Relaxed structures from a DFT study of these cases:
- Ge in place of one Ir atom 0.3 Å below the Al/Ir-terminated IrAl(110) surface
- Ge in place of one Ir atom 2.3 Å below the Al/Ir-terminated IrAl(110) surface
- Ge in place of one Ir atom 4.4 Å below the Al/Ir-terminated IrAl(110) surface

They can include metastable forms, forms that only their symmetry keeps from distorting, and reference structures, such as a clean host or a free molecule. Many lattices were held, and may come from another functional. Learned potentials proposed many of the starting structures, and made any amorphous part.

A slab (24 Al, 1 Ge and 23 Ir atoms), relaxed in rev-vdW-DF2 with the first 16 atoms held:
48
Lattice="7.3646 0 0 -2.4549 6.9434 0 0 0 24.1" pbc="T T F"
Al 3.682 0 5.5
Ir 6.137 0.868 5.5
Al 1.227 1.736 5.5
Ir 3.682 2.604 5.5
Al -1.227 3.472 5.5
Ir 1.227 4.34 5.5
Al 3.682 5.207 5.5
Ir -1.227 6.075 5.5
Al 0 0 7.626
Ir 2.455 0.868 7.626
Al 4.91 1.736 7.626
Ir 0 2.604 7.626
Al 2.455 3.472 7.626
Ir 4.91 4.34 7.626
Al 0 5.207 7.626
Ir 2.455 6.075 7.626
Al 3.675 0.005 9.734
Al 1.235 1.73 9.734
Al -1.219 3.465 9.723
Al 3.674 5.213 9.723
Ir 6.137 0.868 9.764
Ir 3.686 2.609 9.763
Ir 1.227 4.339 9.764
Ir -1.232 6.069 9.763
Ir 4.91 4.339 11.836
Al 0.012 0.004 11.908
Ir 2.455 0.868 11.878
Al 4.898 1.731 11.908
Ir 0.012 2.595 11.86
Al 2.455 3.459 11.908
Al 0 5.219 11.908
Ir 2.443 6.083 11.86
Al 6.116 3.485 13.906
Al 3.703 5.191 13.906
Ir 6.137 0.865 14
Ir 3.693 2.617 14.017
Ir 1.227 4.337 14
Ir -1.238 6.059 14.016
Al 1.176 1.77 14.081
Al 1.278 6.906 14.082
Ir 2.454 0.866 16
Ir -0.422 2.9 16.083
Ir 2.876 5.775 16.083
Al 0.05 0.335 16.321
Al 4.858 1.396 16.32
Al 2.154 3.309 16.321
Al 0.301 5.366 16.32
Ge 4.91 4.338 16.38

A slab (24 Al, 1 Ge and 23 Ir atoms), relaxed in rev-vdW-DF2 with the first 16 atoms held:
48
Lattice="7.3646 0 0 -2.4549 6.9434 0 0 0 24.1" pbc="T T F"
Al 3.682 0 5.5
Ir 6.137 0.868 5.5
Al 1.227 1.736 5.5
Ir 3.682 2.604 5.5
Al -1.227 3.472 5.5
Ir 1.227 4.34 5.5
Al 3.682 5.207 5.5
Ir -1.227 6.075 5.5
Al 0 0 7.626
Ir 2.455 0.868 7.626
Al 4.91 1.736 7.626
Ir 0 2.604 7.626
Al 2.455 3.472 7.626
Ir 4.91 4.34 7.626
Al 0 5.207 7.626
Ir 2.455 6.075 7.626
Al 1.225 1.731 9.738
Al -1.225 3.476 9.738
Al 3.686 5.211 9.738
Ir -1.227 6.075 9.726
Al 1.224 6.939 9.738
Ir 6.129 0.873 9.765
Ir 3.682 2.603 9.77
Ir 1.235 4.333 9.765
Al 7.356 0.005 11.886
Ir 2.449 0.857 11.867
Al 4.87 1.763 11.928
Ir 0 2.602 11.871
Al 2.494 3.442 11.928
Ir 4.917 4.348 11.867
Al 0.009 5.2 11.886
Ir 2.455 6.074 11.871
Ir 6.087 0.902 13.957
Al 1.174 1.705 14.029
Al -1.174 3.501 14.028
Ir 1.277 4.303 13.957
Al 3.693 5.266 14.028
Ir -1.228 6.074 13.967
Al 1.217 6.882 14.028
Ge 3.682 2.602 14.457
Ir 2.496 0.926 16.045
Ir 4.867 4.278 16.044
Ir 0 2.603 16.052
Ir 2.455 6.074 16.052
Al -0.008 5.212 16.261
Al -2.448 6.937 16.26
Al 5.035 1.645 16.651
Al 2.328 3.559 16.651

A slab (24 Al, 1 Ge and 23 Ir atoms), relaxed in rev-vdW-DF2 with the first 16 atoms held:
48
Lattice="7.3646 0 0 -2.4549 6.9434 0 0 0 24.1" pbc="T T F"
Al 3.682 0 5.5
Ir 6.137 0.868 5.5
Al 1.227 1.736 5.5
Ir 3.682 2.604 5.5
Al -1.227 3.472 5.5
Ir 1.227 4.34 5.5
Al 3.682 5.207 5.5
Ir -1.227 6.075 5.5
Al 0 0 7.626
Ir 2.455 0.868 7.626
Al 4.91 1.736 7.626
Ir 0 2.604 7.626
Al 2.455 3.472 7.626
Ir 4.91 4.34 7.626
Al 0 5.207 7.626
Ir 2.455 6.075 7.626
Al 3.675 0.004 9.736
Al 1.234 1.73 9.736
Al -1.225 3.469 9.745
Al 3.679 5.209 9.745
Ir 6.137 0.868 9.77
Ir 3.691 2.615 9.762
Ir 1.227 4.339 9.77
Ir -1.236 6.063 9.762
Al 4.966 1.774 11.9
Ir 0.051 2.568 11.883
Al 2.473 3.537 11.9
Ir 4.911 4.34 11.891
Al -0.017 5.142 11.9
Ir 2.405 6.111 11.883
Al 4.855 6.905 11.9
Ge 2.456 0.868 12.044
Ir 3.666 2.579 13.949
Ir -1.208 6.102 13.949
Ir 6.139 0.868 13.973
Ir 1.229 4.34 13.973
Al 6.128 3.48 14.092
Al 3.694 5.201 14.093
Al 1.176 1.774 14.19
Al 1.282 6.906 14.19
Ir 2.455 0.867 16.108
Ir -0.036 2.631 16.122
Ir 4.911 4.34 16.092
Ir 2.494 6.05 16.122
Al 0.01 0.009 16.361
Al 4.902 1.728 16.361
Al 2.451 3.461 16.361
Al 0.006 5.219 16.361
